Relaxed structures: P4/mmm TiAlN2(001) [rock salt (100)] on R-3m B6As(10-11)

6 cells of TiAlN2(001) on 2 of B6As(10-11), with [100] along [1-210]; the film is strained by +4.9% and −1.1% in the plane and −1.1% along its normal. The learned potential PET-MAD placed the film on the substrate, for up to three pairs of terminations. DFT then relaxed up to 6 Å on each side of the interface, with the rest of the substrate held and the rest of the film rigid, and the same atoms of each slab alone.

The interface (18 Al, 16 As, 96 B, 36 N and 18 Ti atoms), relaxed in r2SCAN+rVV10:
184
Lattice="-3.5378 5.0061 0 -7.0838 -5.0061 0 0 0 44.8" pbc="T T F"
As -6.36 -0.746 6.803
As -4.587 4.26 6.803
B -8.611 1.417 7.749
B -3.3 1.417 7.749
B -7.251 2.381 7.666
B -1.94 2.381 7.666
B -5.266 -1.924 8.08
B -7.105 0.684 8.081
B -1.794 0.684 8.081
B -3.493 3.082 8.08
B -9.067 -1.422 8.949
B -3.756 -1.422 8.949
B -6.189 -3.205 9.034
B -7.905 -3.062 8.95
B -8.625 0.242 9.035
B -3.314 0.242 9.035
B -4.416 1.801 9.034
B -6.132 1.944 8.95
B -5.207 -1.964 9.848
B -7.126 0.757 9.849
B -1.815 0.757 9.849
B -3.434 3.042 9.848
B -3.649 -2.576 10.31
B -1.876 2.43 10.31
B -5.094 -3.599 10.534
B -3.321 1.407 10.534
As -6.187 -0.618 10.936
As -0.876 -0.618 10.936
As -7.966 -1.876 11.893
As -2.655 -1.876 11.893
B -5.508 -3.893 12.254
B -3.735 1.113 12.254
B -6.973 -4.928 12.507
B -5.2 0.078 12.507
B -7.01 -3.26 12.965
B -8.951 -0.513 12.965
B -3.641 -0.513 12.965
B -5.237 1.746 12.965
B -5.508 -2.73 13.755
B -7.95 0.725 13.755
B -2.639 0.725 13.755
B -3.735 2.276 13.755
B -5.105 -1.017 13.903
B -6.201 0.533 13.903
B -0.89 0.533 13.903
B -3.332 3.989 13.903
B -6.973 -3.234 14.694
B -8.914 -0.487 14.694
B -3.604 -0.487 14.694
B -5.2 1.772 14.694
B -5.414 -3.826 15.152
B -3.641 1.18 15.152
B -6.878 -4.861 15.405
B -5.105 0.145 15.405
As -7.958 -1.871 15.765
As -2.648 -1.871 15.765
As -4.428 -3.129 16.74
As -2.655 1.877 16.74
B -5.508 -0.14 17.1
B -0.198 -0.14 17.1
B -6.973 -1.175 17.354
B -1.662 -1.175 17.354
B -5.414 -1.766 17.812
B -7.01 0.493 17.812
B -1.699 0.493 17.812
B -3.641 3.24 17.812
B -7.281 -3.983 18.602
B -9.723 -0.528 18.602
B -4.412 -0.528 18.602
B -5.508 1.023 18.602
B -6.878 -2.27 18.75
B -7.974 -0.719 18.75
B -2.663 -0.719 18.75
B -5.105 2.736 18.75
B -5.377 -1.74 19.54
B -6.973 0.519 19.54
B -1.662 0.519 19.54
B -3.604 3.266 19.54
B -5.414 -0.073 19.998
B -0.103 -0.073 19.998
B -6.878 -1.108 20.252
B -1.567 -1.108 20.252
As -4.418 -3.122 20.57
As -2.646 1.883 20.64
As -6.216 -4.393 21.591
As -4.408 0.637 21.586
B -7.359 -1.448 21.892
B -5.463 3.644 22.021
B -6.897 2.631 22.068
B -8.808 -2.472 22.304
B -7.22 -3.053 22.676
B -8.826 -0.781 22.675
B -3.445 -0.736 22.671
B -5.38 2.003 22.671
B -6.189 -1.763 23.244
B -7.266 -0.24 23.243
B -4.489 -1.989 23.322
B -6.91 1.437 23.322
B -2.032 -0.272 23.726
B -4.472 3.181 23.727
B -1.519 1.49 23.792
B -2.64 3.076 23.791
B -6.975 -2.883 24.404
B -3.655 -0.878 24.413
B -8.584 -0.607 24.403
B -5.584 1.853 24.413
B -6.962 -1.167 24.713
B -7.221 2.402 24.759
B -2.167 -1.532 25.124
B -8.447 -2.217 25.16
As -5.531 -3.909 25.398
As -5.108 0.142 25.395
Ti -5.589 3.555 27.435
Ti -8.559 -2.298 27.46
Ti -6.202 -0.631 27.713
Ti -10.284 0.236 27.669
N -1.763 0.629 27.748
Ti -3.866 1.02 27.668
Ti -7.944 1.891 27.711
N -3.532 3.133 27.748
N -6.529 -2.654 27.87
N -4.077 -1.092 27.868
N -8.218 -0.264 27.87
N -5.927 1.527 27.869
Al -1.762 0.628 29.728
Al -3.533 3.134 29.728
Al -6.522 -2.694 29.791
N -8.573 -2.307 29.848
Al -4.082 -1.053 29.789
N -6.168 -0.607 29.811
Al -8.253 -0.244 29.791
N -10.317 0.214 29.778
N -3.828 1.047 29.777
Al -5.892 1.508 29.789
N -7.974 1.869 29.812
N -5.572 3.568 29.848
N -6.486 -2.706 31.879
Ti -8.562 -2.3 31.86
N -4.119 -1.039 31.88
Ti -6.187 -0.621 31.859
N -8.253 -0.207 31.879
Ti -10.324 0.209 31.858
N -1.761 0.63 31.892
Ti -3.82 1.052 31.857
N -5.891 1.468 31.88
Ti -7.956 1.882 31.859
N -3.53 3.134 31.891
Ti -5.581 3.561 31.861
Al -6.483 -2.707 33.933
N -8.548 -2.29 33.933
Al -4.122 -1.038 33.933
N -6.187 -0.621 33.933
Al -8.252 -0.204 33.933
N -10.317 0.213 33.933
Al -1.761 0.631 33.933
N -3.826 1.048 33.933
Al -5.891 1.465 33.933
N -7.956 1.882 33.933
Al -3.53 3.134 33.933
N -5.595 3.551 33.933
N -6.484 -2.707 35.98
Ti -8.55 -2.29 35.992
N -4.123 -1.039 35.98
Ti -6.188 -0.621 35.992
N -8.253 -0.204 35.98
Ti -10.318 0.213 35.992
N -1.762 0.63 35.98
Ti -3.827 1.047 35.992
N -5.892 1.464 35.98
Ti -7.957 1.882 35.992
N -3.531 3.133 35.98
Ti -5.596 3.55 35.992
Al -6.484 -2.704 38.028
Al -4.122 -1.036 38.028
Al -8.253 -0.201 38.028
Al -1.761 0.633 38.028
Al -5.891 1.468 38.028
Al -3.53 3.136 38.028
N -6.784 -4.793 38.115
N -4.423 -3.125 38.115
N -8.553 -2.29 38.115
N -2.062 -1.456 38.115
N -6.192 -0.622 38.115
N -3.831 1.047 38.115

The strained slab of P4/mmm TiAlN2(001) [rock salt (100)] alone (18 Al, 36 N and 18 Ti atoms), relaxed in r2SCAN+rVV10:
72
Lattice="-3.5378 5.0061 0 -7.0838 -5.0061 0 0 0 24" pbc="T T F"
N -6.474 -2.706 6.816
Ti -8.54 -2.289 6.849
N -4.113 -1.038 6.816
Ti -6.179 -0.621 6.849
N -8.243 -0.203 6.816
Ti -10.309 0.214 6.849
N -1.752 0.631 6.816
Ti -3.818 1.048 6.849
N -5.882 1.466 6.816
Ti -7.948 1.882 6.849
N -3.521 3.134 6.816
Ti -5.587 3.551 6.849
N -8.54 -2.289 8.842
N -6.179 -0.62 8.842
N -10.309 0.214 8.842
N -3.817 1.049 8.842
N -7.947 1.883 8.842
N -5.586 3.552 8.842
Al -6.474 -2.706 8.854
Al -4.113 -1.038 8.854
Al -8.243 -0.203 8.854
Al -1.752 0.631 8.854
Al -5.882 1.466 8.854
Al -3.521 3.134 8.854
N -6.474 -2.706 10.91
Ti -8.54 -2.289 10.912
N -4.113 -1.037 10.91
Ti -6.178 -0.62 10.912
N -8.243 -0.203 10.91
Ti -10.308 0.214 10.912
N -1.752 0.631 10.91
Ti -3.817 1.049 10.912
N -5.882 1.466 10.91
Ti -7.947 1.883 10.912
N -3.521 3.135 10.91
Ti -5.586 3.552 10.912
Al -6.474 -2.706 12.974
N -8.539 -2.289 12.974
Al -4.113 -1.037 12.974
N -6.178 -0.62 12.974
Al -8.243 -0.203 12.974
N -10.308 0.214 12.974
Al -1.751 0.631 12.974
N -3.816 1.049 12.974
Al -5.882 1.466 12.974
N -7.947 1.883 12.974
Al -3.52 3.135 12.974
N -5.585 3.552 12.974
N -6.475 -2.707 15.021
Ti -8.54 -2.289 15.033
N -4.114 -1.038 15.021
Ti -6.179 -0.621 15.033
N -8.244 -0.204 15.021
Ti -10.309 0.214 15.033
N -1.752 0.631 15.021
Ti -3.818 1.048 15.033
N -5.883 1.465 15.021
Ti -7.948 1.883 15.033
N -3.521 3.134 15.021
Ti -5.587 3.551 15.033
Al -6.474 -2.703 17.069
Al -4.113 -1.035 17.069
Al -8.243 -0.2 17.069
Al -1.752 0.634 17.069
Al -5.882 1.468 17.069
Al -3.521 3.137 17.069
N -8.544 -2.29 17.156
N -6.183 -0.621 17.156
N -10.313 0.213 17.156
N -3.821 1.048 17.156
N -7.952 1.882 17.156
N -5.59 3.551 17.156

The interface (18 Al, 16 As, 96 B, 36 N and 18 Ti atoms), relaxed in r2SCAN+rVV10:
184
Lattice="-3.5378 5.0061 0 -7.0838 -5.0061 0 0 0 44.8" pbc="T T F"
As -6.36 -0.746 6.692
As -4.587 4.26 6.692
B -8.611 1.417 7.639
B -3.3 1.417 7.639
B -7.251 2.381 7.556
B -1.94 2.381 7.556
B -5.266 -1.924 7.97
B -7.105 0.684 7.971
B -1.794 0.684 7.971
B -3.493 3.082 7.97
B -7.905 -3.062 8.84
B -9.067 -1.422 8.839
B -3.756 -1.422 8.839
B -6.132 1.944 8.84
B -6.189 -3.205 8.924
B -8.625 0.242 8.925
B -3.314 0.242 8.925
B -4.416 1.801 8.924
B -5.207 -1.964 9.739
B -7.126 0.757 9.739
B -1.815 0.757 9.739
B -3.434 3.042 9.739
B -3.649 -2.576 10.2
B -1.876 2.43 10.2
B -5.094 -3.599 10.424
B -3.321 1.407 10.424
As -6.187 -0.618 10.826
As -0.876 -0.618 10.826
As -7.966 -1.876 11.783
As -2.655 -1.876 11.783
B -5.508 -3.893 12.144
B -3.735 1.113 12.144
B -6.973 -4.928 12.397
B -5.2 0.078 12.397
B -7.01 -3.26 12.855
B -8.951 -0.513 12.855
B -3.641 -0.513 12.855
B -5.237 1.746 12.855
B -5.508 -2.73 13.645
B -7.95 0.725 13.645
B -2.639 0.725 13.645
B -3.735 2.276 13.645
B -5.105 -1.017 13.793
B -6.201 0.533 13.793
B -0.89 0.533 13.793
B -3.332 3.989 13.793
B -6.973 -3.234 14.584
B -8.914 -0.487 14.584
B -3.604 -0.487 14.584
B -5.2 1.772 14.584
B -5.414 -3.826 15.042
B -3.641 1.18 15.042
B -6.878 -4.861 15.295
B -5.105 0.145 15.295
As -7.958 -1.871 15.655
As -2.648 -1.871 15.655
As -4.428 -3.129 16.63
As -2.655 1.877 16.63
B -5.508 -0.14 16.99
B -0.198 -0.14 16.99
B -6.973 -1.175 17.244
B -1.662 -1.175 17.244
B -5.414 -1.766 17.702
B -7.01 0.493 17.702
B -1.699 0.493 17.702
B -3.641 3.24 17.702
B -7.281 -3.983 18.492
B -9.723 -0.528 18.492
B -4.412 -0.528 18.492
B -5.508 1.023 18.492
B -6.878 -2.27 18.64
B -7.974 -0.719 18.64
B -2.663 -0.719 18.64
B -5.105 2.736 18.64
B -5.377 -1.74 19.43
B -6.973 0.519 19.43
B -1.662 0.519 19.43
B -3.604 3.266 19.43
B -5.414 -0.073 19.888
B -0.103 -0.073 19.888
B -6.878 -1.108 20.142
B -1.567 -1.108 20.142
As -4.417 -3.122 20.458
As -2.645 1.884 20.527
As -9.748 0.616 21.477
As -4.406 0.637 21.473
B -7.354 -1.443 21.776
B -1.924 -1.361 21.903
B -6.896 2.632 21.954
B -8.798 -2.464 22.182
B -5.377 2.008 22.549
B -7.21 -3.044 22.555
B -8.816 -0.775 22.563
B -3.439 -0.735 22.556
B -6.181 -1.758 23.126
B -7.26 -0.235 23.131
B -4.478 -1.989 23.217
B -6.904 1.445 23.212
B -2.028 -0.263 23.601
B -4.46 3.179 23.597
B -1.507 1.496 23.665
B -2.629 3.081 23.67
B -6.965 -2.868 24.28
B -3.646 -0.866 24.297
B -8.569 -0.605 24.295
B -5.568 1.852 24.285
B -6.932 -1.149 24.602
B -7.196 2.412 24.66
B -8.455 -2.231 25.043
B -5.669 3.491 25.004
As -5.547 -3.906 25.29
As -5.128 0.136 25.271
Al -1.734 2.329 27.119
Al -5.046 3.717 27.073
Al -7.391 2.039 27.424
Al -4.175 0.563 27.474
Al -9.748 0.455 27.562
N -2.294 0.584 27.743
N -3.264 3.664 27.761
N -5.569 1.942 27.905
N -7.03 -2.792 27.999
N -4.575 -1.244 27.95
Al -6.472 -1.005 27.961
N -7.906 0.283 27.996
Ti -1.945 0.678 29.732
Ti -3.568 3.259 29.735
Ti -4.215 -1.088 29.944
Ti -5.908 1.606 29.886
Ti -6.664 -2.752 29.999
N -6.283 -0.602 30.043
Ti -8.302 -0.088 29.999
N -6.869 -4.738 30.093
N -2.147 -1.351 30.122
N -3.922 1.106 30.08
N -4.504 -3.058 30.192
N -8.696 -2.218 30.153
Al -6.27 -0.561 32.049
Al -3.916 1.122 32.04
Al -6.913 -4.746 32.069
Al -4.492 -3.059 32.108
N -6.606 -2.647 32.107
Al -8.691 -2.242 32.074
Al -2.12 -1.361 32.06
N -4.242 -0.965 32.099
N -8.328 -0.13 32.101
N -1.87 0.695 32.1
N -5.962 1.524 32.083
N -3.635 3.22 32.097
N -6.879 -4.723 34.156
N -4.518 -3.054 34.156
Ti -6.583 -2.637 34.156
N -8.648 -2.22 34.156
N -2.156 -1.385 34.156
Ti -4.221 -0.968 34.156
N -6.287 -0.551 34.156
Ti -8.352 -0.134 34.156
Ti -1.86 0.701 34.156
N -3.925 1.118 34.156
Ti -5.99 1.535 34.156
Ti -3.629 3.204 34.156
Al -6.879 -4.723 36.211
Al -4.518 -3.055 36.211
N -6.584 -2.638 36.21
Al -8.648 -2.22 36.211
Al -2.156 -1.386 36.211
N -4.223 -0.969 36.21
Al -6.287 -0.552 36.211
N -8.353 -0.135 36.21
N -1.861 0.7 36.21
Al -3.925 1.117 36.211
N -5.992 1.534 36.21
N -3.63 3.203 36.21
N -6.883 -4.725 38.229
N -4.522 -3.056 38.229
Ti -6.588 -2.639 38.194
N -8.652 -2.222 38.229
N -2.16 -1.388 38.229
Ti -4.227 -0.97 38.194
N -6.291 -0.553 38.229
Ti -8.357 -0.136 38.194
Ti -1.866 0.698 38.194
N -3.929 1.115 38.229
Ti -5.996 1.533 38.194
Ti -3.634 3.201 38.194

The strained slab of P4/mmm TiAlN2(001) [rock salt (100)] alone (18 Al, 36 N and 18 Ti atoms), relaxed in r2SCAN+rVV10:
72
Lattice="-3.5378 5.0061 0 -7.0838 -5.0061 0 0 0 24" pbc="T T F"
N -6.544 -2.606 6.809
N -4.183 -0.937 6.809
N -8.313 -0.103 6.809
N -1.821 0.732 6.809
N -5.952 1.566 6.809
N -3.59 3.235 6.809
Al -6.84 -4.691 6.923
Al -4.478 -3.023 6.923
Al -8.608 -2.188 6.923
Al -2.117 -1.354 6.923
Al -6.247 -0.52 6.923
Al -3.886 1.149 6.923
N -6.839 -4.691 8.943
N -4.478 -3.023 8.943
Ti -6.543 -2.606 8.941
N -8.608 -2.188 8.943
N -2.117 -1.354 8.943
Ti -4.182 -0.937 8.941
N -6.247 -0.52 8.943
Ti -8.312 -0.103 8.941
Ti -1.821 0.732 8.941
N -3.886 1.149 8.943
Ti -5.951 1.566 8.941
Ti -3.59 3.235 8.941
Al -6.839 -4.691 11.014
Al -4.478 -3.023 11.014
N -6.543 -2.606 11.014
Al -8.608 -2.188 11.014
Al -2.117 -1.354 11.014
N -4.182 -0.937 11.014
Al -6.247 -0.52 11.014
N -8.312 -0.102 11.014
N -1.82 0.732 11.014
Al -3.885 1.149 11.014
N -5.951 1.566 11.014
N -3.589 3.235 11.014
N -6.839 -4.691 13.081
N -4.477 -3.023 13.081
Ti -6.543 -2.605 13.081
N -8.608 -2.188 13.081
N -2.116 -1.354 13.081
Ti -4.181 -0.937 13.081
N -6.246 -0.52 13.081
Ti -8.312 -0.102 13.081
Ti -1.82 0.732 13.081
N -3.885 1.149 13.081
Ti -5.95 1.566 13.081
Ti -3.589 3.235 13.081
Al -6.839 -4.692 15.136
Al -4.477 -3.023 15.136
N -6.544 -2.606 15.135
Al -8.608 -2.189 15.136
Al -2.116 -1.355 15.136
N -4.182 -0.937 15.135
Al -6.246 -0.52 15.136
N -8.313 -0.103 15.135
N -1.821 0.731 15.135
Al -3.885 1.148 15.136
N -5.951 1.565 15.135
N -3.59 3.234 15.135
Ti -6.548 -2.608 17.119
Ti -4.187 -0.939 17.119
Ti -8.317 -0.105 17.119
Ti -1.825 0.73 17.119
Ti -5.955 1.564 17.119
Ti -3.594 3.233 17.119
N -6.843 -4.694 17.154
N -4.481 -3.025 17.154
N -8.612 -2.191 17.154
N -2.12 -1.356 17.154
N -6.25 -0.522 17.154
N -3.889 1.147 17.154
